Relaxed crystal structures

BiAuO2 (C2/c), relaxed in r2SCAN+D4:
{"group": "C2/c", "cell": {"a": 6.356, "b": 8.002, "c": 5.858, "beta": 93.8}, "sites": [["Bi", "4e", 0, 0.1243, 0.25], ["Au", "4b", 0, 0.5, 0], ["O", "8f", 0.1894, 0.0524, -0.0559]]}

Bi2HgO4 (C2/m), relaxed in r2SCAN+D4:
{"group": "C2/m", "cell": {"a": 12.418, "b": 3.55, "c": 6.566, "beta": 123.76}, "sites": [["Hg", "2a", 0, 0, 0], ["Bi", "4i", 0.8014, 0, 0.2739], ["O", "4i", 0.6444, 0, -0.0998], ["O", "4i", 0.1867, 0, 0.2891]]}

Bi2OS2 (C2/m), relaxed in r2SCAN+D4:
{"group": "C2/m", "cell": {"a": 10.675, "b": 4.195, "c": 11.925, "beta": 115.65}, "sites": [["Bi", "4i", 0.2549, 0, 0.1203], ["Bi", "4i", 0.0793, 0, 0.383], ["O", "4i", 0.2164, 0, -0.0718], ["S", "4i", 0.5297, 0, 0.2159], ["S", "4i", 0.3332, 0, 0.4236]]}

BiOI (C2/m), relaxed in r2SCAN+D4:
{"group": "C2/m", "cell": {"a": 11.751, "b": 4.216, "c": 7.191, "beta": 112.97}, "sites": [["Bi", "4i", 0.3113, 0, 0.2132], ["O", "4i", 0.2506, 0, -0.1058], ["I", "4i", 0.0838, 0, 0.314]]}

BiOBr2 (C2/m), relaxed in r2SCAN+D4:
{"group": "C2/m", "cell": {"a": 5.537, "b": 5.576, "c": 12.893, "beta": 100.52}, "sites": [["Bi", "4i", 0.7933, 0, 0.0981], ["O", "4g", 0, 0.2499, 0], ["Br", "4i", 0.3434, 0, 0.2209], ["Br", "4i", 0.0864, 0, 0.4248]]}

BiAuO3 (P-1), relaxed in r2SCAN+D4:
{"group": "P-1", "cell": {"a": 8.477, "b": 3.62, "c": 5.98, "alpha": 83.38, "beta": 56.08, "gamma": 84.09}, "sites": [["Bi", "2i", 0.8521, 0.2409, 0.3379], ["Au", "2i", 0.6473, 0.0035, 0.0696], ["O", "2i", 0.8886, 0.2545, 0.9363], ["O", "2i", 0.6883, 0.7826, 0.3572], ["O", "2i", 0.4017, 0.7699, 0.2089]]}

BiCuO2 (P21/m), relaxed in r2SCAN+D4:
{"group": "P2_1/m", "cell": {"a": 6.036, "b": 3.563, "c": 6.646, "beta": 117.71}, "sites": [["Bi", "2e", 0.0833, 0.25, 0.2705], ["Cu", "2e", 0.4673, 0.25, 0.8387], ["O", "2e", 0.7992, 0.25, 0.9197], ["O", "2e", 0.1265, 0.25, 0.6975]]}

Bi2CdO4 (C2/m), relaxed in r2SCAN+D4:
{"group": "C2/m", "cell": {"a": 10.963, "b": 3.497, "c": 6.602, "beta": 114.49}, "sites": [["Cd", "2a", 0, 0, 0], ["Bi", "4i", 0.7952, 0, 0.2756], ["O", "4i", 0.6327, 0, -0.048], ["O", "4i", 0.1848, 0, 0.3199]]}

Bi2HgO4 (C2/m), relaxed in r2SCAN+rVV10:
{"group": "C2/m", "cell": {"a": 12.325, "b": 3.546, "c": 6.528, "beta": 123.79}, "sites": [["Hg", "2a", 0, 0, 0], ["Bi", "4i", 0.8034, 0, 0.277], ["O", "4i", 0.6435, 0, -0.0986], ["O", "4i", 0.1882, 0, 0.2923]]}
